Relaxed surfaces of SrHfAs2O8 (C2/m)

Miller indices refer to the conventional cell with roughly a = 8.6 Å, b = 5.6 Å, c = 7.6 Å, beta = 91.3°. A slab's termination, or an adsorbate's site, needn't be the most stable one. Unless it was free, the lattice is the bulk crystal's, which may come from another functional.

A (101) slab (8 As, 4 Hf, 32 O and 4 Sr atoms), relaxed in r2SCAN with the first 16 atoms held:
48
Lattice="5.5825 0 0 0 11.5561 0 0 0 26.1164" pbc="T T F"
As 2.791 5.754 11.161
Sr 2.791 2.001 11.677
Hf 0 7.779 11.677
As 2.791 9.805 12.193
O 1.397 8.96 12.698
O 4.185 8.96 12.698
O 2.791 5.834 12.838
O 2.791 11.3 12.891
O 0 1.073 13.226
O 0 6.539 13.279
O 1.394 3.413 13.419
O 4.189 3.413 13.419
As 0 2.569 13.923
Hf 2.791 4.594 14.44
Sr 0 10.372 14.44
As 0 6.619 14.956
O 1.36 9.77 7.904
O 4.223 9.77 7.904
O 0 2.749 8.044
O 0 7.284 7.973
As 0 8.873 8.408
Hf 2.791 10.823 8.865
Sr 0 4.989 9.112
As 0 1.724 9.35
O 1.414 0.728 9.418
O 4.168 0.728 9.418
O 0 9.03 10.112
O 2.791 4.278 10.397
O 2.791 9.783 10.505
O 0 2.666 10.74
O 1.392 6.577 10.664
O 4.19 6.577 10.664
O 2.791 9.707 15.376
O 1.399 5.796 15.452
O 4.183 5.796 15.452
O 0 2.59 15.611
O 0 8.095 15.719
O 2.791 3.343 16.005
O 1.377 0.089 16.699
O 4.206 0.089 16.699
As 2.791 10.649 16.766
Sr 2.791 7.384 17.004
Hf 0 1.55 17.252
As 2.791 3.5 17.708
O 2.791 5.089 18.143
O 2.791 9.624 18.072
O 1.432 2.603 18.213
O 4.151 2.603 18.213

A (001) slab (8 As, 4 Hf, 32 O and 4 Sr atoms), relaxed in r2SCAN with the first 18 atoms held:
48
Lattice="5.0566 0 0 1.1067 9.3099 0 0 0 30.5447" pbc="T T F"
O 0.462 1.37 13.031
O 2.001 3.695 13.031
O 3.543 6.025 13.031
O 5.082 8.35 13.031
As 0.423 3.067 13.203
As 3.505 7.722 13.203
O 4.919 3.438 14.71
O 2.944 8.093 14.71
Sr 4.809 0.164 15.272
Sr 2.834 4.819 15.272
O 2.724 1.544 15.835
O 0.749 6.199 15.835
As 2.163 1.915 17.341
As 5.245 6.57 17.341
O 0.586 1.288 17.514
O 2.125 3.612 17.514
O 3.668 5.943 17.514
O 5.207 8.267 17.514
Sr 6.124 9.125 8.041
O 0.929 6.652 8.115
O 2.902 1.046 8.301
As 5.461 6.468 9.684
As 2.405 1.69 9.779
O 0.807 1.081 9.935
O 2.368 3.358 9.906
O 3.97 5.743 9.906
O 5.312 8.135 10.102
O 1.39 5.822 10.872
O 3.262 1.168 11.114
Hf 2.981 4.707 11.388
Hf 4.923 0.083 11.558
O 4.624 3.629 11.872
O 2.639 8.299 11.883
O 3.02 1.354 18.673
O 1.055 5.994 18.662
Hf 2.721 4.899 18.987
Hf 4.663 0.276 19.157
O 4.381 3.815 19.43
O 2.303 8.471 19.673
O 3.438 6.158 20.443
O 0.219 1.624 20.639
O 1.78 3.902 20.61
O 4.78 8.55 20.639
As 5.239 3.292 20.766
As 3.289 7.824 20.861
O 4.741 3.936 22.243
O 2.765 7.641 22.43
Sr 2.626 5.168 22.503

A (11-2) slab (8 As, 4 Hf, 32 O and 4 Sr atoms), relaxed in r2SCAN with the first 20 atoms held:
48
Lattice="5.0566 0 0 -1.3541 11.874 0 0 0 27.6161" pbc="T T F"
O 0.894 7.725 11.798
O 0.195 4.839 11.931
As -0.683 8.318 12.066
Sr 0 0 12.324
Hf 1.851 5.937 12.324
As 4.386 3.556 12.582
O 3.507 7.035 12.717
O 2.809 4.149 12.849
O -0.645 9.515 13.281
O 2.085 0.705 13.637
O -0.11 2.881 13.979
O 1.266 5.944 14.335
O 2.869 11.31 14.767
O 2.17 8.424 14.9
As 2.646 0.03 15.034
Sr 1.975 3.586 15.292
Hf 3.826 9.523 15.292
As 1.304 7.141 15.55
O 0.426 10.621 15.685
O -0.273 7.735 15.818
O 1.978 6.149 7.899
O 0.984 10.471 8.565
O 3.365 1.193 8.736
O 3.862 4.143 8.769
As 2.368 4.915 8.917
O 1.342 3.573 9.068
Hf -0.261 2.42 9.393
Sr 1.738 8.315 9.36
As 1.081 11.834 9.501
O 0.91 0.748 9.745
O 2.429 5.756 10.418
O 3.822 8.917 10.621
O 1.638 11.466 11.034
O 4.333 2.378 11.34
O 2.698 1.208 16.276
O 4.04 3.993 16.582
O 1.856 6.543 16.995
O 3.249 9.703 17.198
O 1.065 2.837 17.871
As 4.596 3.626 18.115
Hf 2.236 1.165 18.223
Sr 3.939 7.145 18.256
O 0.633 0.013 18.549
As 3.309 10.544 18.699
O 1.816 11.317 18.847
O 3.666 2.393 18.88
O -0.363 4.988 19.052
O 3.699 9.31 19.717

A (201) slab (12 As, 6 Hf, 48 O and 6 Sr atoms), relaxed in r2SCAN with the first 30 atoms held:
72
Lattice="9.2466 0 0 -3.3704 10.6442 0 0 0 26.2656" pbc="T T F"
O 0.916 3.218 11.223
O -0.769 8.54 11.223
Sr 6.346 2.009 11.322
Sr 4.661 7.332 11.322
O 2.529 0.801 11.421
O 0.844 6.123 11.421
O 8.567 1.247 12.533
O 7.723 3.911 12.533
O 6.882 6.569 12.533
O 6.038 9.233 12.533
As 3.103 0.983 12.988
As 1.418 6.305 12.988
Hf 0.273 3.014 13.133
O 5.126 4.551 13.083
Hf -1.413 8.336 13.133
O 3.441 9.873 13.083
O 4.665 1.477 13.182
O 2.98 6.799 13.182
As 6.689 5.046 13.277
As 5.003 10.368 13.277
O 2.068 2.117 13.732
O 1.225 4.781 13.732
O 0.383 7.439 13.732
O -0.461 10.104 13.732
O 7.262 5.227 14.845
O 5.577 10.549 14.845
Sr 3.446 4.019 14.944
Sr 1.76 9.341 14.944
O -0.371 2.81 15.043
O -2.056 8.132 15.043
O 4.61 4.186 7.657
O 3.353 9.863 7.768
Sr 5.607 10.584 8.551
O 1.469 1.997 8.837
O -0.348 7.352 8.82
O 0.392 4.564 8.897
O -1.064 10.032 8.888
As 4.479 4.459 9.247
As 2.791 9.675 9.308
O 8.17 2.227 9.538
Hf 1.28 6.299 9.542
O 6.295 8.3 9.504
Hf 3.178 1.154 9.621
As 0.36 3.057 9.631
O 3.055 5.436 9.61
As -1.306 8.484 9.613
O 4.943 0.186 9.705
O 2.274 8.096 9.686
O 4.142 2.851 9.99
O 5.61 5.137 10.251
O 4.038 10.032 10.374
O 4.069 1.318 15.892
O 2.496 6.214 16.014
O 3.964 8.499 16.276
O 6.534 0.52 16.561
O 5.833 3.255 16.58
As -1.5 8.294 16.634
Hf 4.928 10.196 16.644
As 0.166 2.866 16.653
Hf 6.826 5.051 16.724
O 5.051 5.914 16.656
O -0.064 9.123 16.728
O 1.812 3.05 16.762
As 5.315 1.676 16.958
As 3.628 6.891 17.019
O -0.076 1.318 17.377
O -0.793 3.999 17.445
O -1.532 6.787 17.368
O -2.609 9.353 17.429
Sr 2.5 0.766 17.715
O 4.753 1.487 18.498
O 3.497 7.165 18.609
